Relaxed surfaces of Ti3GeN (Cmcm)

Miller indices refer to the conventional cell with roughly a = 3.2 Å, b = 10.5 Å, c = 8.1 Å. A slab's termination, or an adsorbate's site, needn't be the most stable one. Unless it was free, the lattice is the bulk crystal's, which may come from another functional.

A (010) slab (4 Ge, 4 N and 12 Ti atoms), relaxed in r2SCAN with the first 10 atoms held:
20
Lattice="3.17 0 0 0 8.0653 0 0 0 23.9112" pbc="T T F"
Ge 1.585 2.016 6.206
Ge 0 6.049 6.212
Ti 1.585 4.368 7.408
Ti 1.585 7.73 7.408
Ti 0 2.016 8.328
N 0 0 8.756
N 0 4.033 8.756
Ti 0 6.049 9.268
Ti 1.585 0.386 10.084
Ti 1.585 3.646 10.084
Ge 0 2.016 11.376
Ge 1.585 6.049 11.353
Ti 0 4.4 12.655
Ti 0 7.698 12.655
Ti 1.585 2.016 13.428
N 1.585 0.016 14.027
N 1.585 4.016 14.027
Ti 1.585 6.049 14.371
Ti 0 0.509 15.211
Ti 0 3.523 15.211

A (010) slab (4 Ge, 4 N and 12 Ti atoms), relaxed in r2SCAN with the first 10 atoms held:
20
Lattice="3.17 0 0 0 8.0653 0 0 0 23.9112" pbc="T T F"
Ti 0 0.504 6.197
Ti 0 3.529 6.197
Ti 1.585 6.049 7.027
N 1.585 0.011 7.384
N 1.585 4.021 7.384
Ti 1.585 2.016 7.964
Ti 0 4.419 8.755
Ti 0 7.679 8.755
Ge 0 2.016 9.999
Ge 1.585 6.049 10.084
Ti 1.585 0.362 11.304
Ti 1.585 3.671 11.304
Ti 0 6.049 12.17
N 0 0.013 12.659
N 0 4.019 12.659
Ti 0 2.016 13.065
Ti 1.585 4.36 14.004
Ti 1.585 7.738 14.004
Ge 1.585 2.016 15.198
Ge 0 6.049 15.195

A (010) slab with F added as an adsorbate (1 F, 8 Ge, 8 N and 24 Ti atoms), relaxed in r2SCAN with the first 20 atoms held:
41
Lattice="6.3399 0 0 0 8.0653 0 0 0 23.9112" pbc="T T F"
Ge 1.585 2.016 6.206
Ge 4.755 2.016 6.206
Ge 0 6.049 6.212
Ge 3.17 6.049 6.212
Ti 1.585 4.368 7.408
Ti 4.755 4.368 7.408
Ti 1.585 7.73 7.408
Ti 4.755 7.73 7.408
Ti 0 2.016 8.328
Ti 3.17 2.016 8.328
N 0 0 8.756
N 3.17 0 8.756
N 0 4.033 8.756
N 3.17 4.033 8.756
Ti 0 6.049 9.268
Ti 3.17 6.049 9.268
Ti 1.585 0.386 10.084
Ti 4.755 0.386 10.084
Ti 1.585 3.646 10.084
Ti 4.755 3.646 10.084
Ge 0 2.016 11.366
Ge 3.17 2.016 11.366
Ge 1.59 6.049 11.352
Ge 4.75 6.049 11.352
Ti 0 4.416 12.651
Ti 3.17 4.387 12.67
Ti 0 7.682 12.651
Ti 3.17 7.711 12.67
Ti 1.591 2.016 13.404
Ti 4.749 2.016 13.404
N 1.604 0.008 14.033
N 4.736 0.008 14.033
N 1.604 4.025 14.033
N 4.736 4.025 14.033
Ti 1.622 6.049 14.383
Ti 4.718 6.049 14.383
Ti 0 0.495 15.162
Ti 0 3.537 15.162
Ti 3.17 0.63 15.252
Ti 3.17 3.402 15.252
F 3.17 2.016 16.716

A (010) slab with F added as an adsorbate (1 F, 8 Ge, 8 N and 24 Ti atoms), relaxed in r2SCAN with the first 20 atoms held:
41
Lattice="6.3399 0 0 0 8.0653 0 0 0 23.9112" pbc="T T F"
Ge 1.585 2.016 6.206
Ge 4.755 2.016 6.206
Ge 0 6.049 6.212
Ge 3.17 6.049 6.212
Ti 1.585 4.368 7.408
Ti 4.755 4.368 7.408
Ti 1.585 7.73 7.408
Ti 4.755 7.73 7.408
Ti 0 2.016 8.328
Ti 3.17 2.016 8.328
N 0 0 8.756
N 3.17 0 8.756
N 0 4.033 8.756
N 3.17 4.033 8.756
Ti 0 6.049 9.268
Ti 3.17 6.049 9.268
Ti 1.585 0.386 10.084
Ti 4.755 0.386 10.084
Ti 1.585 3.646 10.084
Ti 4.755 3.646 10.084
Ge 1.587 6.056 11.346
Ge 4.753 6.056 11.346
Ge 0 2.01 11.371
Ge 3.17 2.017 11.373
Ti 0 4.409 12.628
Ti 3.17 4.413 12.663
Ti 0 7.671 12.683
Ti 3.17 7.696 12.672
Ti 1.575 2.019 13.41
Ti 4.765 2.019 13.41
N 1.582 0.017 14.042
N 4.758 0.017 14.042
N 1.583 4.022 14.009
N 4.757 4.022 14.009
Ti 1.584 6.042 14.443
Ti 4.756 6.042 14.443
Ti 3.17 0.511 15.204
Ti 0 0.62 15.206
Ti 0 3.536 15.187
Ti 3.17 3.466 15.178
F 0 5.682 15.852

A (010) slab with F added as an adsorbate (1 F, 8 Ge, 8 N and 24 Ti atoms), relaxed in r2SCAN with the first 20 atoms held:
41
Lattice="6.3399 0 0 0 8.0653 0 0 0 23.9112" pbc="T T F"
Ge 1.585 2.016 6.206
Ge 4.755 2.016 6.206
Ge 0 6.049 6.212
Ge 3.17 6.049 6.212
Ti 1.585 4.368 7.408
Ti 4.755 4.368 7.408
Ti 1.585 7.73 7.408
Ti 4.755 7.73 7.408
Ti 0 2.016 8.328
Ti 3.17 2.016 8.328
N 0 0 8.756
N 3.17 0 8.756
N 0 4.033 8.756
N 3.17 4.033 8.756
Ti 0 6.049 9.268
Ti 3.17 6.049 9.268
Ti 1.585 0.386 10.084
Ti 4.755 0.386 10.084
Ti 1.585 3.646 10.084
Ti 4.755 3.646 10.084
Ge 0.011 2.009 11.385
Ge 3.159 2.009 11.385
Ge 1.585 6.065 11.352
Ge 4.755 6.072 11.362
Ti 0.001 4.4 12.633
Ti 3.169 4.401 12.632
Ti 0.017 7.711 12.691
Ti 3.153 7.71 12.692
Ti 4.754 2.031 13.413
Ti 1.585 2.005 13.474
N 4.755 0.019 13.99
N 1.585 4.036 13.998
N 4.754 4.02 13.989
N 1.585 0.029 14.121
Ti 4.756 6.033 14.341
Ti 1.583 6.065 14.372
Ti 0.003 3.577 15.183
Ti 3.166 3.577 15.183
Ti 3.282 0.514 15.293
Ti 6.228 0.509 15.293
F 4.756 0.229 16.657
